Relaxed structures: Fm-3m NaCl(110) on R-3m Ba3V2O8(01-12)

2 cells of NaCl(110) on 1 of Ba3V2O8(01-12), with [001] along [2-1-10]; the film is strained by +3.6% and −0.2% in the plane and −0.6% along its normal. The learned potential PET-MAD placed the film on the substrate, for up to three pairs of terminations. DFT then relaxed up to 6 Å on each side of the interface, with the rest of the substrate held and the rest of the film rigid, and the same atoms of each slab alone.

The interface (12 Ba, 20 Cl, 20 Na, 32 O and 8 V atoms), relaxed in r2SCAN+rVV10:
92
Lattice="5.7508 0 0 0 7.8337 0 0 0 50.4" pbc="T T F"
O 5.738 6.183 6.679
Ba 2.868 5.485 7.248
O 5.718 1.034 7.488
V 5.741 7.279 7.97
O 1.462 3.849 8.779
O 4.288 3.852 8.784
O 1.448 7.022 8.917
O 4.303 7.007 8.939
Ba 2.883 1.533 9.009
V 0 3.64 9.656
O 0.001 2.114 10.415
Ba 2.877 5.387 10.764
O 0 4.824 10.903
O 2.874 0.279 11.335
Ba 0.001 7.557 11.493
O 2.877 3.012 11.832
V 2.875 1.482 12.558
O 1.476 5.928 13.252
O 4.274 5.928 13.252
Ba 0 3.612 13.394
O 1.476 1.297 13.537
O 4.274 1.297 13.537
V 2.875 5.742 14.231
O 2.875 4.199 14.953
Ba 0 7.494 15.244
O 2.875 6.955 15.447
O 0 2.38 15.853
Ba 2.875 1.841 16.056
O 0 5.136 16.347
V 0 3.593 17.069
O 1.399 0.205 17.763
O 4.352 0.205 17.763
Ba 2.875 5.723 17.905
O 1.399 3.407 18.048
O 4.352 3.407 18.048
V 0 0.019 18.742
O 0.007 6.308 19.44
Ba 2.867 1.777 19.79
O 0.004 1.213 19.974
O 2.863 4.52 20.379
Ba 5.749 3.959 20.523
O 2.949 7.264 20.886
V 2.871 5.725 21.607
O 4.273 2.313 22.279
O 1.463 2.229 22.357
Ba 5.658 7.817 22.387
O 4.293 5.519 22.532
O 1.407 5.574 22.484
V 2.902 2.112 23.312
Ba 0.031 3.936 24.042
O 3.024 0.618 24.112
O 2.891 3.365 24.456
Na 2.931 6.596 25.551
Cl 0.055 6.256 25.974
Cl 0.061 2.041 26.34
Na 2.944 2.088 26.33
Cl 2.929 0.1 28.088
Na 0.059 4.154 28.106
Cl 2.934 4.152 28.065
Na 0.053 0.114 28.167
Na 2.928 2.147 30.029
Cl 0.053 2.137 30.073
Cl 0.054 6.039 30.083
Na 2.93 6.029 30.056
Na 0.053 0.171 32.025
Cl 2.928 0.171 32.025
Na 0.053 4.088 32.025
Cl 2.928 4.088 32.025
Cl 0.053 2.129 33.976
Na 2.928 2.129 33.976
Cl 0.053 6.046 33.976
Na 2.928 6.046 33.976
Na 0.053 0.171 35.926
Cl 2.928 0.171 35.926
Na 0.053 4.088 35.926
Cl 2.928 4.088 35.926
Cl 0.053 2.129 37.877
Na 2.928 2.129 37.877
Cl 0.053 6.046 37.877
Na 2.928 6.046 37.877
Na 0.048 0.172 39.798
Cl 2.929 0.17 39.842
Na 0.048 4.088 39.798
Cl 2.929 4.087 39.842
Cl 0.053 2.13 41.765
Cl 0.053 6.047 41.765
Na 2.936 2.132 41.85
Na 2.936 6.048 41.85
Na 0.055 0.17 43.56
Na 0.055 4.087 43.56
Cl 2.932 0.171 43.743
Cl 2.932 4.088 43.743

The strained slab of Fm-3m NaCl(110) alone (20 Cl and 20 Na atoms), relaxed in r2SCAN+rVV10:
40
Lattice="5.7508 0 0 0 7.8337 0 0 0 30.72" pbc="T T F"
Cl 0.046 2.138 6.566
Cl 0.049 6.054 6.564
Na 2.911 2.132 6.746
Na 2.919 6.051 6.745
Na 0.048 0.177 8.463
Cl 2.921 0.174 8.546
Na 0.047 4.1 8.45
Cl 2.921 4.091 8.55
Cl 0.048 2.134 10.478
Na 2.925 2.135 10.517
Na 2.922 6.049 10.517
Cl 0.047 6.052 10.475
Na 0.048 0.176 12.438
Cl 2.924 0.176 12.438
Na 0.048 4.093 12.438
Cl 2.924 4.093 12.438
Cl 0.048 2.134 14.389
Na 2.924 2.134 14.389
Cl 0.048 6.051 14.389
Na 2.924 6.051 14.389
Na 0.048 0.176 16.339
Cl 2.924 0.176 16.339
Na 0.048 4.093 16.339
Cl 2.924 4.093 16.339
Cl 0.048 2.134 18.29
Na 2.924 2.134 18.29
Cl 0.048 6.051 18.29
Na 2.924 6.051 18.29
Na 0.044 0.176 20.211
Na 0.044 4.093 20.211
Cl 2.925 0.175 20.255
Cl 2.925 4.092 20.255
Cl 0.049 2.135 22.178
Cl 0.049 6.052 22.178
Na 2.932 2.137 22.264
Na 2.932 6.053 22.264
Na 0.051 0.175 23.973
Na 0.051 4.091 23.973
Cl 2.927 0.176 24.156
Cl 2.927 4.093 24.156
